Relaxed structures from a DFT study of ZnEt2 adsorbed on a free monolayer of MoS2, with one top S in 16 missing

They can include metastable forms and reference structures, such as a clean host or a free molecule. Learned potentials proposed many of the starting structures, and made any amorphous part.

A slab (C4H10Mo16S31Zn), relaxed in r2SCAN+rVV10 with the first atom held:
62
Lattice="12.6927 0 0 -6.3464 10.9922 0 0 0 27" pbc="T T F"
S 1.587 0.916 5.052
S 11.075 0.915 5.05
S 4.766 6.422 5.046
S 7.895 6.421 5.045
S -3.194 9.197 5.048
S 3.164 9.199 5.049
S 6.331 9.176 4.993
S 4.747 0.934 5.099
S 7.915 0.932 5.098
S -0.016 3.675 5.076
S 3.166 3.673 5.088
S 6.332 3.675 5.096
S 9.495 3.673 5.089
S -1.603 6.427 5.074
S 1.572 6.429 5.075
S -0.016 9.187 5.09
Mo -0.017 1.815 6.608
Mo 3.154 1.837 6.645
Mo 9.509 1.836 6.643
Mo -1.607 4.592 6.632
Mo 1.576 4.593 6.631
Mo 4.752 4.606 6.639
Mo 7.911 4.605 6.641
Mo -0.016 7.349 6.632
Mo -3.217 7.356 6.601
Mo 3.186 7.36 6.604
Mo 6.331 7.399 6.56
Mo -4.824 10.062 6.561
Mo -1.614 10.093 6.643
Mo 1.583 10.092 6.643
Mo 4.794 10.063 6.564
Mo 6.332 1.848 6.656
S 1.525 0.854 8.164
S 4.738 0.928 8.205
S 7.928 0.925 8.207
S 11.135 0.858 8.161
S -0.015 3.657 8.173
S 3.156 3.685 8.194
S 6.331 3.693 8.206
S 9.507 3.682 8.195
S -1.623 6.438 8.17
S 1.592 6.439 8.171
S 4.786 6.503 8.156
S 7.876 6.504 8.158
S -3.278 9.167 8.156
S -0.016 9.172 8.198
S 3.245 9.172 8.16
H 6.223 8.98 9.456
C 6.298 9.249 10.514
H 3.058 1.929 10.552
H 5.519 10.003 10.68
Zn -4.679 10.102 10.83
H -2.205 10.614 10.775
H 6.759 7.223 11.194
H 5.041 7.596 11.208
C 6.035 8.018 11.388
C -3.028 10.931 11.424
C 3.272 1.465 11.519
H 4.222 1.884 11.868
H 2.497 1.807 12.209
H -2.805 10.504 12.41
H 6.095 8.253 12.454

A slab (C4H10Mo16S31Zn), relaxed in r2SCAN+rVV10 with the first atom held:
62
Lattice="12.6927 0 0 -6.3464 10.9922 0 0 0 27" pbc="T T F"
S 1.587 0.916 5.052
S 6.332 9.176 4.996
S 4.749 0.934 5.104
S 7.912 0.935 5.104
S 11.074 0.917 5.05
S -0.016 3.679 5.079
S 3.168 3.675 5.094
S 6.328 3.677 5.106
S 9.493 3.675 5.094
S -1.605 6.43 5.08
S 1.575 6.43 5.081
S 4.764 6.424 5.059
S 7.894 6.423 5.054
S -3.195 9.199 5.053
S -0.016 9.187 5.093
S 3.161 9.197 5.054
Mo -0.015 1.817 6.608
Mo 3.152 1.836 6.645
Mo 9.509 1.837 6.646
Mo -1.607 4.594 6.636
Mo 1.576 4.593 6.636
Mo 7.91 4.606 6.648
Mo -0.016 7.35 6.636
Mo -3.217 7.361 6.611
Mo 3.184 7.361 6.617
Mo 6.331 7.403 6.568
Mo -4.824 10.065 6.568
Mo -1.614 10.093 6.647
Mo 1.581 10.094 6.647
Mo 4.793 10.065 6.562
Mo 6.33 1.849 6.665
Mo 4.749 4.606 6.651
S 1.525 0.859 8.162
S 4.731 0.925 8.212
S 7.928 0.927 8.212
S 11.138 0.857 8.161
S -0.016 3.656 8.176
S 3.151 3.678 8.199
S 6.33 3.693 8.214
S 9.508 3.682 8.2
S -1.623 6.44 8.176
S 1.586 6.437 8.176
S 4.787 6.509 8.171
S 7.877 6.505 8.163
S -3.276 9.175 8.165
S -0.017 9.172 8.202
S 3.247 9.18 8.164
H 6.408 9.306 9.456
C 6.349 9.039 10.517
H 3.259 5.367 10.573
H 7.129 8.283 10.672
H 2.168 7.666 10.805
Zn 4.638 8.185 10.853
H 12.245 0.072 11.207
H -5.075 10.695 11.18
C 6.629 10.27 11.384
C 3.047 5.825 11.543
C 2.993 7.352 11.453
H 2.1 5.4 11.894
H 3.826 5.484 12.229
H 2.768 7.775 12.44
H 6.596 10.035 12.451

A slab (C4H10Mo16S31Zn), relaxed in r2SCAN+rVV10 with the first atom held:
62
Lattice="12.6927 0 0 -6.3464 10.9922 0 0 0 27" pbc="T T F"
S 1.587 0.916 5.052
S 6.328 9.17 4.997
S 4.749 0.931 5.105
S 7.915 0.931 5.108
S 11.075 0.911 5.059
S -0.016 3.673 5.081
S 3.168 3.671 5.094
S 6.331 3.671 5.106
S 9.494 3.668 5.096
S -1.604 6.425 5.08
S 1.574 6.426 5.081
S 4.767 6.418 5.055
S 7.894 6.417 5.054
S -3.194 9.193 5.05
S -0.015 9.184 5.095
S 3.165 9.195 5.057
Mo -0.016 1.813 6.614
Mo 3.154 1.835 6.647
Mo -1.608 4.59 6.637
Mo 1.576 4.59 6.636
Mo 4.751 4.602 6.648
Mo 7.911 4.601 6.649
Mo -0.016 7.346 6.637
Mo -3.217 7.356 6.608
Mo 3.186 7.356 6.612
Mo 6.331 7.396 6.57
Mo -4.825 10.061 6.56
Mo -1.615 10.089 6.647
Mo 1.583 10.089 6.649
Mo 4.796 10.06 6.571
Mo 6.331 1.844 6.666
Mo 9.51 1.833 6.653
S 1.526 0.849 8.16
S 4.733 0.921 8.213
S 7.928 0.921 8.215
S 11.141 0.853 8.173
S -0.015 3.657 8.176
S 3.154 3.68 8.201
S 6.33 3.69 8.214
S 9.508 3.68 8.204
S -1.623 6.437 8.176
S 1.591 6.436 8.177
S 4.786 6.499 8.167
S 7.878 6.5 8.163
S -3.281 9.169 8.162
S -0.017 9.168 8.201
S 3.243 9.169 8.164
H 6.37 9 9.463
C 6.211 9.167 10.534
H 2.876 1.8 10.644
H 5.129 9.068 10.689
H 0.424 2.517 10.848
Zn 0.355 0.007 10.941
H 6.63 7.092 11.093
H -4.655 8.145 11.168
C 6.96 8.106 11.346
C 0.87 1.78 11.525
C 2.386 1.986 11.605
H 2.647 3.007 11.9
H 2.85 1.313 12.331
H 6.808 8.232 12.421
H 0.415 1.964 12.505

A slab (C4H10Mo16S31Zn), relaxed in r2SCAN+rVV10 with the first atom held:
62
Lattice="12.6927 0 0 -6.3464 10.9922 0 0 0 27" pbc="T T F"
S 1.587 0.916 5.052
S -3.192 9.196 5.049
S 6.33 9.173 4.996
S 4.75 0.933 5.103
S 7.916 0.934 5.106
S 11.077 0.915 5.059
S -0.015 3.674 5.08
S 3.168 3.673 5.092
S 6.331 3.673 5.103
S 9.495 3.671 5.093
S -1.602 6.427 5.078
S 1.575 6.428 5.079
S 4.767 6.421 5.053
S 7.895 6.421 5.051
S -0.014 9.186 5.093
S 3.166 9.197 5.054
Mo -0.013 1.815 6.615
Mo 3.155 1.836 6.646
Mo -1.607 4.592 6.635
Mo 1.577 4.592 6.635
Mo 4.751 4.604 6.647
Mo 7.91 4.605 6.645
Mo -0.015 7.348 6.636
Mo -3.215 7.358 6.607
Mo 3.187 7.358 6.611
Mo 6.332 7.398 6.568
Mo -4.823 10.062 6.561
Mo -1.613 10.091 6.645
Mo 1.584 10.092 6.648
Mo 4.796 10.061 6.569
Mo 6.332 1.847 6.664
Mo 9.511 1.837 6.651
S 1.53 0.85 8.161
S 4.734 0.923 8.211
S 7.929 0.924 8.214
S 11.14 0.854 8.171
S -0.014 3.661 8.174
S 3.154 3.681 8.2
S 6.332 3.693 8.211
S 9.506 3.685 8.199
S -1.622 6.438 8.175
S 1.592 6.438 8.176
S 4.787 6.502 8.165
S 7.878 6.503 8.162
S -3.277 9.171 8.16
S -0.016 9.17 8.2
S 3.244 9.171 8.164
H 6.319 9.056 9.476
C 6.178 9.25 10.545
H 10.991 2.782 10.596
H 0.843 2.545 10.762
H 5.136 8.979 10.759
Zn 0.01 0.165 10.865
H -4.516 8.582 11.132
H 6.966 7.306 11.174
C 0.166 2.011 11.437
C 7.129 8.373 11.366
C -1.166 2.757 11.549
H -1.03 3.797 11.863
H 10.856 2.287 12.273
H 0.67 2.001 12.411
H 7.003 8.527 12.44
